Relaxed structures from a DFT study of the reaction O-H* + SiMe3(NMe2) → O-SiMe3* + HNMe2 (first ligand exchange) on amorphous Al2O3 with 7.2 OH per nm²

They can include metastable forms and reference structures, such as a clean host or a free molecule. Learned potentials proposed many of the starting structures, and made any amorphous part.

A slab (Al36C5H29NO61Si), relaxed in r2SCAN+rVV10 with the first 52 atoms held:
133
Lattice="10.3634 0 0 -0.0736 10.699 0 0 0 30" pbc="T T F"
H 0.559 4.656 6
H 9.607 0.713 6.199
H 5.632 10.403 6.731
O 0.467 5.129 6.829
O 9.748 10.666 6.761
H 9.216 6.821 7.071
O 5.081 10.394 7.52
H 5.85 3.325 7.611
H 1.074 0.032 7.696
O 8.667 6.339 7.703
O 9.895 2.857 7.856
O 7.309 9.059 7.923
O 7.394 1.112 8.008
O 5.21 2.731 8.013
O 2.407 3.369 8.13
Al 9.449 4.684 8.081
Al 1.776 5.05 8.104
O 2.843 6.349 8.106
Al 8.641 10.293 8.097
O 1.708 0.529 8.281
Al 1.059 2.227 8.485
Al 5.694 1.061 8.626
O 7.882 4.029 8.639
O 9.609 8.793 8.656
Al 8.473 2.212 8.85
Al 5.698 9.097 8.78
Al 8.071 7.672 8.858
O 3.776 9.044 9.201
Al 3.864 3.176 9.336
O 0.419 4.942 9.326
O 9.387 0.712 9.424
Al 3.141 7.388 9.432
O 4.031 1.361 9.509
O 6.329 7.542 9.528
Al 2.936 10.63 9.5
O 5.972 10.427 9.972
Al 6.879 4.149 10.114
O 0.801 2.328 10.245
O 5.134 4.168 10.174
Al 10.305 8.272 10.16
O 1.593 7.613 10.329
O 9.011 7.104 10.36
O 7.605 2.534 10.503
O 2.728 4.054 10.619
Al 0.226 0.58 10.739
O 4.096 6.629 10.674
Al 0.954 4.024 10.781
O 1.936 10.629 10.955
O 7.274 5.504 11.122
Al 5.875 6.843 11.183
O 9.971 9.604 11.252
Al 4.009 4.947 11.604
Al 5.908 10.125 11.647
Al 8.892 5.938 11.703
O 10.032 4.529 11.94
Al 8.036 1.831 12.088
Al 1.987 7.264 12.073
O 9.756 1.332 12.209
O 6.37 8.438 12.202
O 4.403 10.54 12.501
O 6.893 0.58 12.589
O 2.47 5.644 12.561
O 5.238 5.969 12.626
O 0.265 7.423 12.639
Al 2.567 10.399 12.678
O 4.54 3.56 12.772
Al 10.107 9.122 12.9
O 2.745 8.534 13.041
O 7.702 3.143 13.218
O 2.32 1.443 13.332
O 8.592 5.965 13.491
O 0.904 10.227 13.515
Al 0.427 1.21 13.695
Al 3.509 2.602 13.848
Al 6.043 3.356 13.786
Al 9.514 4.37 13.807
Al 7.058 8.422 13.883
Al 5.364 0.226 14.041
O 8.801 8.662 13.959
Al 2.224 5.347 14.298
Al 5.124 6.121 14.328
O 0.23 2.921 14.358
Al 9.909 6.991 14.401
O 5.102 1.912 14.518
O 0.503 5.473 14.519
H 1.147 3.28 14.656
O 2.621 3.745 14.807
O 6.616 9.937 14.775
O 9.464 0.876 14.909
O 3.467 6.568 14.862
O 6.449 7.127 14.904
Al 2.814 8.332 14.901
O 3.889 9.98 14.901
O 5.987 4.687 14.967
O 0.95 8.021 15.104
O 8.607 4.141 15.427
Al 7.522 5.606 15.574
Al 8.101 10.573 15.551
Al 9.168 2.476 15.818
O 8.893 6.81 15.927
H 3.852 10.086 15.866
H 0.753 8.416 15.961
O 7.619 1.473 16.265
H 8.694 7.681 16.332
H 6.753 1.754 16.556
O 2.907 8.648 16.664
O 8.64 9.436 16.766
H 5.676 8.355 16.881
H 3.88 5.584 16.961
H 5.957 3.665 17.182
O 10.036 2.446 17.313
H 2.739 7.911 17.25
H 0.459 2.982 17.408
H 9.248 9.8 17.415
N 7.066 5.416 17.637
H 7.629 3.386 17.771
C 6.727 3.984 17.884
H 9.16 5.165 17.874
C 5.876 8.194 17.939
C 4.102 5.634 18.026
H 6.863 8.606 18.159
H 4.023 4.627 18.44
C 8.34 5.667 18.386
Si 5.745 6.417 18.429
H 8.551 6.734 18.43
H 3.318 6.232 18.503
H 5.13 8.757 18.506
H 6.367 3.837 18.907
H 8.257 5.272 19.401
C 5.972 6.305 20.286
H 6.847 6.856 20.634
H 6.038 5.285 20.669
H 5.095 6.765 20.75

A slab (Al36C5H29NO61Si), relaxed in r2SCAN+rVV10 with the first 52 atoms held:
133
Lattice="10.3634 0 0 -0.0736 10.699 0 0 0 30" pbc="T T F"
H 0.559 4.656 6
H 9.607 0.713 6.199
H 5.632 10.403 6.731
O 0.467 5.129 6.829
O 9.748 10.666 6.761
H 9.216 6.821 7.071
O 5.081 10.394 7.52
H 5.85 3.325 7.611
H 1.074 0.032 7.696
O 8.667 6.339 7.703
O 9.895 2.857 7.856
O 7.309 9.059 7.923
O 7.394 1.112 8.008
O 5.21 2.731 8.013
O 2.407 3.369 8.13
Al 9.449 4.684 8.081
Al 1.776 5.05 8.104
O 2.843 6.349 8.106
Al 8.641 10.293 8.097
O 1.708 0.529 8.281
Al 1.059 2.227 8.485
Al 5.694 1.061 8.626
O 7.882 4.029 8.639
O 9.609 8.793 8.656
Al 8.473 2.212 8.85
Al 5.698 9.097 8.78
Al 8.071 7.672 8.858
O 3.776 9.044 9.201
Al 3.864 3.176 9.336
O 0.419 4.942 9.326
O 9.387 0.712 9.424
Al 3.141 7.388 9.432
O 4.031 1.361 9.509
O 6.329 7.542 9.528
Al 2.936 10.63 9.5
O 5.972 10.427 9.972
Al 6.879 4.149 10.114
O 0.801 2.328 10.245
O 5.134 4.168 10.174
Al 10.305 8.272 10.16
O 1.593 7.613 10.329
O 9.011 7.104 10.36
O 7.605 2.534 10.503
O 2.728 4.054 10.619
Al 0.226 0.58 10.739
O 4.096 6.629 10.674
Al 0.954 4.024 10.781
O 1.936 10.629 10.955
O 7.274 5.504 11.122
Al 5.875 6.843 11.183
O 9.971 9.604 11.252
Al 4.009 4.947 11.604
Al 5.912 10.124 11.648
Al 8.892 5.939 11.706
O 10.029 4.529 11.941
Al 8.038 1.833 12.087
Al 1.982 7.265 12.075
O 9.757 1.335 12.203
O 6.375 8.437 12.204
O 4.405 10.537 12.498
O 6.896 0.583 12.585
O 2.461 5.641 12.551
O 5.237 5.969 12.627
O 0.258 7.421 12.642
Al 2.567 10.395 12.68
O 4.54 3.56 12.762
Al 10.103 9.12 12.902
O 2.737 8.534 13.044
O 7.705 3.15 13.216
O 2.315 1.443 13.324
O 8.589 5.963 13.496
O 0.899 10.227 13.519
Al 0.427 1.214 13.687
Al 3.507 2.601 13.834
Al 6.041 3.353 13.781
Al 9.502 4.363 13.809
Al 7.053 8.42 13.89
Al 5.361 0.225 14.041
O 8.801 8.664 13.979
Al 2.223 5.345 14.288
Al 5.113 6.121 14.329
O 0.228 2.924 14.352
Al 9.911 6.983 14.41
O 5.097 1.911 14.502
O 0.504 5.471 14.521
H 1.14 3.282 14.654
O 2.631 3.747 14.802
O 3.455 6.575 14.838
O 6.616 9.941 14.773
O 9.457 0.883 14.886
O 6.443 7.124 14.908
Al 2.815 8.333 14.912
O 3.878 9.991 14.892
O 5.97 4.678 14.968
O 0.942 8.03 15.131
O 8.595 4.129 15.442
Al 8.114 10.565 15.54
Al 7.502 5.591 15.573
Al 9.177 2.467 15.834
O 8.896 6.781 15.939
H 0.654 8.583 15.868
H 3.824 10.122 15.853
O 7.668 1.449 16.305
H 8.703 7.661 16.324
O 2.986 8.64 16.67
O 8.658 9.415 16.742
H 6.888 1.69 16.804
H 5.424 2.764 16.807
H 3.499 4.938 16.915
O 10.105 2.431 17.294
H 6.087 7.544 17.34
H 2.524 8.058 17.273
H 0.459 3.055 17.398
H 4.016 6.547 17.42
H 9.046 9.796 17.532
N 6.959 5.61 17.624
C 3.921 5.511 17.743
C 5.48 2.921 17.886
H 9.06 5.547 17.907
C 6.776 7.046 18.019
H 7.73 7.563 17.978
H 8.257 4.014 18.228
H 6.313 2.386 18.348
H 4.562 2.507 18.314
Si 5.504 4.73 18.309
C 8.17 5.094 18.342
H 3.207 5.481 18.571
H 6.4 7.127 19.042
H 8.119 5.346 19.404
C 5.604 4.805 20.181
H 4.7 4.32 20.56
H 6.455 4.255 20.585
H 5.621 5.813 20.599

A slab (Al36C5H29NO61Si), relaxed in r2SCAN+rVV10 with the first 52 atoms held:
133
Lattice="10.3634 0 0 -0.0736 10.699 0 0 0 30" pbc="T T F"
H 0.559 4.656 6
H 9.607 0.713 6.199
H 5.632 10.403 6.731
O 0.467 5.129 6.829
O 9.748 10.666 6.761
H 9.216 6.821 7.071
O 5.081 10.394 7.52
H 5.85 3.325 7.611
H 1.074 0.032 7.696
O 8.667 6.339 7.703
O 9.895 2.857 7.856
O 7.309 9.059 7.923
O 7.394 1.112 8.008
O 5.21 2.731 8.013
O 2.407 3.369 8.13
Al 9.449 4.684 8.081
Al 1.776 5.05 8.104
O 2.843 6.349 8.106
Al 8.641 10.293 8.097
O 1.708 0.529 8.281
Al 1.059 2.227 8.485
Al 5.694 1.061 8.626
O 7.882 4.029 8.639
O 9.609 8.793 8.656
Al 8.473 2.212 8.85
Al 5.698 9.097 8.78
Al 8.071 7.672 8.858
O 3.776 9.044 9.201
Al 3.864 3.176 9.336
O 0.419 4.942 9.326
O 9.387 0.712 9.424
Al 3.141 7.388 9.432
O 4.031 1.361 9.509
O 6.329 7.542 9.528
Al 2.936 10.63 9.5
O 5.972 10.427 9.972
Al 6.879 4.149 10.114
O 0.801 2.328 10.245
O 5.134 4.168 10.174
Al 10.305 8.272 10.16
O 1.593 7.613 10.329
O 9.011 7.104 10.36
O 7.605 2.534 10.503
O 2.728 4.054 10.619
Al 0.226 0.58 10.739
O 4.096 6.629 10.674
Al 0.954 4.024 10.781
O 1.936 10.629 10.955
O 7.274 5.504 11.122
Al 5.875 6.843 11.183
O 9.971 9.604 11.252
Al 4.009 4.947 11.604
Al 5.887 10.117 11.641
Al 8.891 5.934 11.702
O 10.055 4.549 11.951
Al 8.014 1.815 12.088
Al 1.991 7.267 12.083
O 9.741 1.323 12.213
O 6.373 8.448 12.197
O 4.387 10.53 12.497
O 6.886 0.55 12.578
O 2.481 5.65 12.573
O 5.235 5.974 12.621
O 0.271 7.419 12.662
Al 2.551 10.398 12.688
O 4.515 3.569 12.761
Al 10.095 9.121 12.897
O 2.734 8.533 13.065
O 7.633 3.123 13.177
O 2.31 1.425 13.328
O 8.612 5.924 13.513
O 0.877 10.224 13.535
Al 0.39 1.202 13.719
Al 3.494 2.59 13.824
Al 6.013 3.335 13.775
Al 9.673 4.358 13.808
Al 7.067 8.508 13.88
Al 5.352 0.234 14.034
O 8.817 8.604 13.954
O 0.312 2.918 14.318
Al 2.271 5.353 14.316
Al 5.129 6.145 14.323
O 5.074 1.911 14.48
O 0.551 5.509 14.537
Al 9.957 7.035 14.455
H 1.238 3.246 14.646
O 2.649 3.744 14.812
O 6.489 7.145 14.813
O 6.619 9.992 14.792
O 9.401 0.924 14.938
O 6.04 4.714 14.913
O 3.494 6.572 14.888
Al 2.845 8.339 14.932
O 3.891 9.986 14.907
Al 7.639 5.627 15.105
O 0.984 8.04 15.174
O 8.654 4.135 15.336
Al 8.016 10.69 15.682
Al 9.11 2.503 15.883
O 8.86 6.741 15.944
H 3.906 10.051 15.879
H 0.832 8.364 16.07
H 8.569 7.586 16.343
O 7.587 1.576 16.383
O 2.998 8.624 16.698
O 8.471 9.431 16.798
H 4.19 1.762 16.868
H 6.877 1.837 17.063
H 4.547 3.459 17.132
O 10.096 2.53 17.299
H 3.037 7.869 17.283
H 0.358 3.245 17.419
H 9.044 9.671 17.528
C 4.466 2.492 17.631
H 6.058 5.145 17.628
H 7.76 4.609 17.66
H 5.377 0.053 17.996
N 5.746 2.113 18.241
C 6.882 4.833 18.274
H 3.653 2.533 18.367
C 5.661 0.755 18.788
H 7.14 5.678 18.917
H 6.629 0.442 19.178
H 8.679 2.296 19.32
Si 6.442 3.344 19.314
H 4.911 0.668 19.586
C 7.98 2.642 20.087
H 4.315 4.315 20.181
C 5.189 3.827 20.617
H 8.487 3.429 20.652
H 7.772 1.826 20.782
H 4.839 2.959 21.182
H 5.631 4.525 21.332

A slab (Al36C5H29NO61Si), relaxed in r2SCAN+rVV10 with the first 52 atoms held:
133
Lattice="10.3634 0 0 -0.0736 10.699 0 0 0 30" pbc="T T F"
H 0.559 4.656 6
H 9.607 0.713 6.198
H 5.632 10.403 6.731
O 0.467 5.129 6.828
O 9.748 10.666 6.761
H 9.216 6.821 7.071
O 5.081 10.394 7.52
H 5.85 3.325 7.611
H 1.074 0.032 7.696
O 8.667 6.339 7.703
O 9.895 2.857 7.856
O 7.309 9.059 7.923
O 7.394 1.112 8.008
O 5.21 2.731 8.013
O 2.407 3.369 8.13
Al 9.449 4.684 8.081
Al 1.776 5.05 8.104
O 2.843 6.349 8.106
Al 8.641 10.293 8.097
O 1.708 0.529 8.281
Al 1.059 2.227 8.485
Al 5.694 1.061 8.626
O 7.882 4.029 8.639
O 9.609 8.793 8.656
Al 8.473 2.212 8.85
Al 5.698 9.097 8.78
Al 8.071 7.672 8.858
O 3.776 9.044 9.201
Al 3.864 3.176 9.336
O 0.419 4.942 9.326
O 9.387 0.712 9.424
Al 3.141 7.388 9.432
O 4.031 1.361 9.509
O 6.329 7.542 9.528
Al 2.936 10.63 9.5
O 5.972 10.427 9.972
Al 6.879 4.149 10.114
O 0.801 2.328 10.245
O 5.134 4.168 10.174
Al 10.305 8.272 10.16
O 1.593 7.613 10.329
O 9.011 7.104 10.36
O 7.605 2.534 10.503
O 2.728 4.054 10.619
Al 0.226 0.58 10.739
O 4.096 6.629 10.674
Al 0.954 4.024 10.782
O 1.936 10.629 10.955
O 7.274 5.504 11.122
Al 5.875 6.843 11.183
O 9.971 9.604 11.252
Al 4.009 4.947 11.604
Al 5.91 10.123 11.647
Al 8.891 5.938 11.706
O 10.03 4.529 11.94
Al 8.037 1.832 12.087
Al 1.986 7.265 12.075
O 9.755 1.331 12.207
O 6.372 8.439 12.208
O 4.402 10.539 12.494
O 6.892 0.584 12.584
O 2.466 5.643 12.558
O 5.24 5.969 12.625
O 0.266 7.424 12.646
Al 2.566 10.397 12.68
O 4.537 3.562 12.763
Al 10.102 9.121 12.902
O 2.746 8.532 13.043
O 7.706 3.15 13.214
O 2.313 1.443 13.324
O 8.591 5.962 13.495
O 0.9 10.224 13.519
Al 0.422 1.208 13.695
Al 3.504 2.601 13.834
Al 6.042 3.357 13.774
Al 9.504 4.364 13.808
Al 7.056 8.427 13.894
Al 5.359 0.229 14.035
O 8.803 8.652 13.971
Al 2.224 5.341 14.293
Al 5.124 6.121 14.326
O 0.226 2.92 14.355
Al 9.915 6.985 14.406
O 5.099 1.915 14.497
O 0.503 5.466 14.52
H 1.142 3.278 14.654
O 2.625 3.741 14.806
O 6.613 9.949 14.775
O 9.453 0.878 14.902
O 3.467 6.563 14.851
O 6.448 7.127 14.911
Al 2.826 8.332 14.904
O 3.873 10.001 14.888
O 5.979 4.681 14.963
O 0.962 8.016 15.125
O 8.599 4.135 15.439
Al 7.508 5.596 15.575
Al 8.089 10.591 15.564
Al 9.183 2.477 15.833
O 8.903 6.79 15.942
H 3.847 10.105 15.854
H 0.741 8.443 15.961
O 7.653 1.487 16.305
H 8.695 7.673 16.31
H 6.833 1.766 16.713
H 5.302 2.868 16.699
O 2.993 8.632 16.661
O 8.592 9.432 16.772
H 3.85 5.965 16.949
O 10.114 2.433 17.29
H 2.768 7.922 17.261
H 0.501 3.021 17.371
H 6.092 7.528 17.41
H 9.104 9.795 17.498
N 6.975 5.595 17.637
C 5.336 2.973 17.784
H 9.081 5.489 17.876
C 3.982 5.709 17.999
H 7.762 7.546 17.979
C 6.812 7.026 18.053
H 6.105 2.342 18.238
H 4.377 2.612 18.168
H 8.254 3.973 18.214
Si 5.521 4.733 18.346
H 3.125 5.1 18.302
C 8.191 5.055 18.329
H 3.965 6.631 18.585
H 6.48 7.095 19.094
H 8.167 5.306 19.391
C 5.738 4.65 20.206
H 6.528 3.96 20.506
H 4.8 4.267 20.62
H 5.927 5.613 20.683

A slab (Al36C3H22O61Si), relaxed in r2SCAN+rVV10 with the first 52 atoms held:
123
Lattice="10.3634 0 0 -0.0736 10.699 0 0 0 30" pbc="T T F"
H 0.559 4.656 6
H 9.607 0.713 6.199
H 5.632 10.403 6.731
O 0.467 5.129 6.829
O 9.748 10.666 6.761
H 9.216 6.821 7.071
O 5.081 10.394 7.52
H 5.85 3.325 7.611
H 1.074 0.032 7.696
O 8.667 6.339 7.703
O 9.895 2.857 7.856
O 7.309 9.059 7.923
O 7.394 1.112 8.008
O 5.21 2.731 8.013
O 2.407 3.369 8.13
Al 9.449 4.684 8.081
Al 1.776 5.05 8.104
O 2.843 6.349 8.106
Al 8.641 10.293 8.097
O 1.708 0.529 8.281
Al 1.059 2.227 8.485
Al 5.694 1.061 8.626
O 7.882 4.029 8.639
O 9.609 8.793 8.656
Al 8.473 2.212 8.85
Al 5.698 9.097 8.78
Al 8.071 7.672 8.858
O 3.776 9.044 9.201
Al 3.864 3.176 9.336
O 0.419 4.942 9.326
O 9.387 0.712 9.424
Al 3.141 7.388 9.432
O 4.031 1.361 9.509
O 6.329 7.542 9.528
Al 2.936 10.63 9.5
O 5.972 10.427 9.972
Al 6.879 4.149 10.114
O 0.801 2.328 10.245
O 5.134 4.168 10.174
Al 10.305 8.272 10.16
O 1.593 7.613 10.329
O 9.011 7.104 10.36
O 7.605 2.534 10.503
O 2.728 4.054 10.619
Al 0.226 0.58 10.739
O 4.096 6.629 10.674
Al 0.954 4.024 10.781
O 1.936 10.629 10.955
O 7.274 5.504 11.122
Al 5.875 6.843 11.183
O 9.971 9.604 11.252
Al 4.009 4.947 11.604
Al 5.888 10.124 11.643
Al 8.892 5.934 11.7
O 10.051 4.544 11.951
Al 8.017 1.817 12.087
Al 1.986 7.267 12.083
O 9.745 1.329 12.209
O 6.37 8.449 12.193
O 4.388 10.531 12.505
O 6.892 0.554 12.575
O 2.475 5.649 12.566
O 5.234 5.97 12.622
O 0.261 7.418 12.66
Al 2.551 10.391 12.69
O 4.52 3.564 12.761
Al 10.09 9.12 12.898
O 2.731 8.531 13.068
O 7.638 3.126 13.179
O 2.306 1.423 13.32
O 8.606 5.924 13.511
O 0.876 10.221 13.533
Al 0.398 1.201 13.708
Al 3.494 2.585 13.817
Al 6.015 3.333 13.778
Al 9.664 4.355 13.806
Al 7.058 8.504 13.874
O 8.809 8.617 13.963
Al 5.333 0.23 14.052
O 0.298 2.91 14.341
Al 2.261 5.355 14.309
Al 5.124 6.14 14.327
O 5.071 1.912 14.497
O 0.541 5.507 14.526
Al 9.952 7.031 14.459
H 1.244 3.25 14.65
O 2.62 3.734 14.778
O 6.486 7.143 14.808
O 6.613 9.992 14.787
O 9.403 0.915 14.923
O 6.042 4.712 14.917
O 3.486 6.565 14.878
Al 2.839 8.332 14.942
O 3.866 9.996 14.914
Al 7.638 5.623 15.096
O 0.97 8.04 15.172
O 8.652 4.13 15.346
Al 8.041 10.655 15.652
Al 9.189 2.511 15.856
O 8.85 6.733 15.943
H 3.851 10.099 15.882
H 0.802 8.395 16.054
H 8.565 7.578 16.348
O 7.625 1.565 16.366
O 2.993 8.611 16.696
H 2.888 2.011 16.753
O 8.486 9.414 16.783
H 6.934 1.814 16.98
H 2.18 4.795 17.137
O 10.185 2.502 17.234
H 2.933 7.868 17.296
H 8.91 9.662 17.606
H 2.28 0.705 17.791
C 2.536 1.768 17.76
H 0.68 5.292 17.934
C 1.564 4.655 18.028
Si 1.072 2.853 18.201
H 3.372 1.929 18.447
H 2.143 4.996 18.891
C 0.565 2.52 19.97
H 0.259 1.479 20.101
H 10.084 3.152 20.259
H 1.381 2.717 20.67

A slab (Al36C3H22O61Si), relaxed in r2SCAN+rVV10 with the first 52 atoms held:
123
Lattice="10.3634 0 0 -0.0736 10.699 0 0 0 30" pbc="T T F"
H 0.559 4.656 6
H 9.607 0.713 6.199
H 5.632 10.403 6.731
O 0.467 5.129 6.829
O 9.748 10.666 6.761
H 9.216 6.821 7.071
O 5.081 10.394 7.52
H 5.85 3.325 7.611
H 1.074 0.032 7.696
O 8.667 6.339 7.703
O 9.895 2.857 7.856
O 7.309 9.059 7.923
O 7.394 1.112 8.008
O 5.21 2.731 8.013
O 2.407 3.369 8.13
Al 9.449 4.684 8.081
Al 1.776 5.05 8.104
O 2.843 6.349 8.106
Al 8.641 10.293 8.097
O 1.708 0.529 8.281
Al 1.059 2.227 8.485
Al 5.694 1.061 8.626
O 7.882 4.029 8.639
O 9.609 8.793 8.656
Al 8.473 2.212 8.85
Al 5.698 9.097 8.78
Al 8.071 7.672 8.858
O 3.776 9.044 9.201
Al 3.864 3.176 9.336
O 0.419 4.942 9.326
O 9.387 0.712 9.424
Al 3.141 7.388 9.432
O 4.031 1.361 9.509
O 6.329 7.542 9.528
Al 2.936 10.63 9.5
O 5.972 10.427 9.972
Al 6.879 4.149 10.114
O 0.801 2.328 10.245
O 5.134 4.168 10.174
Al 10.305 8.272 10.16
O 1.593 7.613 10.329
O 9.011 7.104 10.36
O 7.605 2.534 10.503
O 2.728 4.054 10.619
Al 0.226 0.58 10.739
O 4.096 6.629 10.674
Al 0.954 4.024 10.781
O 1.936 10.629 10.955
O 7.274 5.504 11.122
Al 5.875 6.843 11.183
O 9.971 9.604 11.252
Al 4.009 4.947 11.604
Al 5.888 10.124 11.643
Al 8.891 5.934 11.698
O 10.05 4.544 11.948
Al 8.018 1.817 12.087
Al 1.988 7.265 12.084
O 9.746 1.327 12.214
O 6.372 8.451 12.194
O 4.39 10.534 12.506
O 6.893 0.553 12.576
O 2.477 5.647 12.57
O 5.236 5.97 12.62
O 0.264 7.421 12.658
Al 2.553 10.391 12.688
O 4.517 3.564 12.766
Al 10.094 9.122 12.896
O 2.734 8.531 13.064
O 7.638 3.124 13.18
O 2.309 1.423 13.323
O 8.606 5.927 13.507
O 0.88 10.22 13.532
Al 0.405 1.202 13.712
Al 3.494 2.585 13.827
Al 6.015 3.334 13.779
Al 9.666 4.358 13.801
Al 7.062 8.509 13.875
O 8.814 8.617 13.961
Al 5.342 0.231 14.051
O 0.296 2.913 14.342
Al 2.263 5.351 14.317
Al 5.127 6.141 14.325
O 5.074 1.912 14.501
O 0.541 5.509 14.516
Al 9.954 7.036 14.452
H 1.244 3.251 14.663
O 2.615 3.73 14.789
O 6.488 7.146 14.806
O 6.625 9.998 14.791
O 9.425 0.912 14.944
O 6.045 4.714 14.916
O 3.49 6.564 14.875
Al 2.844 8.328 14.936
O 3.886 9.982 14.915
Al 7.639 5.627 15.091
O 0.975 8.037 15.17
O 8.653 4.137 15.341
Al 8.05 10.658 15.662
Al 9.201 2.519 15.849
O 8.854 6.735 15.941
H 3.888 10.052 15.887
H 0.823 8.37 16.063
H 8.57 7.58 16.347
O 7.636 1.572 16.369
O 2.997 8.602 16.692
O 8.485 9.413 16.793
H 6.95 1.83 16.983
H 0.896 5.549 17.103
O 10.206 2.573 17.229
H 2.964 7.848 17.282
H 2.309 4.508 17.368
H 8.958 9.651 17.591
C 1.416 4.927 17.838
Si 0.269 3.572 18.439
H 8.622 5.001 18.371
H 1.731 5.566 18.669
C 9.097 4.385 19.141
H 2.025 2.086 19.352
H 8.37 3.645 19.484
C 1.131 2.569 19.757
H 9.327 5.038 19.986
H 0.479 1.782 20.144
H 1.441 3.19 20.601

A slab (Al36C3H22O61Si), relaxed in r2SCAN+rVV10 with the first 52 atoms held:
123
Lattice="10.3634 0 0 -0.0736 10.699 0 0 0 30" pbc="T T F"
H 0.559 4.656 6
H 9.607 0.713 6.199
H 5.632 10.403 6.731
O 0.467 5.129 6.829
O 9.748 10.666 6.761
H 9.216 6.821 7.071
O 5.081 10.394 7.52
H 5.85 3.325 7.611
H 1.074 0.032 7.696
O 8.667 6.339 7.703
O 9.895 2.857 7.856
O 7.309 9.059 7.923
O 7.394 1.112 8.008
O 5.21 2.731 8.013
O 2.407 3.369 8.13
Al 9.449 4.684 8.081
Al 1.776 5.05 8.104
O 2.843 6.349 8.106
Al 8.641 10.293 8.097
O 1.708 0.529 8.281
Al 1.059 2.227 8.485
Al 5.694 1.061 8.626
O 7.882 4.029 8.639
O 9.609 8.793 8.656
Al 8.473 2.212 8.85
Al 5.698 9.097 8.78
Al 8.071 7.672 8.858
O 3.776 9.044 9.201
Al 3.864 3.176 9.336
O 0.419 4.942 9.326
O 9.387 0.712 9.424
Al 3.141 7.388 9.432
O 4.031 1.361 9.509
O 6.329 7.542 9.528
Al 2.936 10.63 9.5
O 5.972 10.427 9.972
Al 6.879 4.149 10.114
O 0.801 2.328 10.245
O 5.134 4.168 10.174
Al 10.305 8.272 10.16
O 1.593 7.613 10.329
O 9.011 7.104 10.36
O 7.605 2.534 10.503
O 2.728 4.054 10.619
Al 0.226 0.58 10.739
O 4.096 6.629 10.674
Al 0.954 4.024 10.781
O 1.936 10.629 10.955
O 7.274 5.504 11.122
Al 5.875 6.843 11.183
O 9.971 9.604 11.252
Al 4.009 4.947 11.604
Al 5.89 10.124 11.643
Al 8.891 5.933 11.701
O 10.053 4.544 11.953
Al 8.018 1.817 12.087
Al 1.986 7.269 12.083
O 9.746 1.328 12.213
O 6.37 8.448 12.191
O 4.388 10.53 12.503
O 6.896 0.553 12.573
O 2.473 5.65 12.564
O 5.234 5.969 12.621
O 0.264 7.424 12.665
Al 2.55 10.392 12.693
O 4.52 3.564 12.761
Al 10.088 9.125 12.898
O 2.734 8.53 13.066
O 7.638 3.124 13.179
O 2.303 1.427 13.315
O 8.608 5.925 13.511
O 0.876 10.222 13.536
Al 0.397 1.201 13.714
Al 3.492 2.587 13.815
Al 6.015 3.33 13.779
Al 9.664 4.355 13.809
Al 7.056 8.502 13.872
O 8.807 8.622 13.963
Al 5.323 0.227 14.052
Al 2.26 5.356 14.306
Al 5.126 6.135 14.325
O 0.296 2.909 14.353
O 5.067 1.911 14.496
O 0.541 5.505 14.528
Al 9.955 7.035 14.46
H 1.242 3.251 14.656
O 2.62 3.738 14.779
O 6.485 7.141 14.806
O 6.601 9.987 14.783
O 9.4 0.914 14.932
O 6.044 4.709 14.917
O 3.49 6.56 14.875
Al 2.844 8.328 14.938
O 3.842 10.004 14.907
Al 7.639 5.626 15.096
O 0.98 8.036 15.177
O 8.648 4.133 15.345
Al 8.028 10.654 15.646
Al 9.167 2.512 15.861
O 8.851 6.74 15.941
H 3.8 10.143 15.87
H 0.86 8.288 16.101
O 7.593 1.569 16.338
H 2.647 1.706 16.346
H 8.563 7.585 16.343
O 3.003 8.575 16.699
O 8.46 9.418 16.787
H 6.89 1.821 16.936
H 1.869 0.284 17.074
C 2.317 1.258 17.287
O 10.112 2.516 17.275
H 2.17 4.481 17.341
H 3.066 7.812 17.272
H 8.889 9.659 17.608
H 3.207 1.075 17.897
Si 1.109 2.409 18.145
C 1.893 4.096 18.326
H 1.2 4.804 18.786
H 2.798 4.062 18.938
H 0.292 0.7 19.747
C 0.704 1.71 19.83
H 10.328 2.327 20.346
H 1.591 1.65 20.465
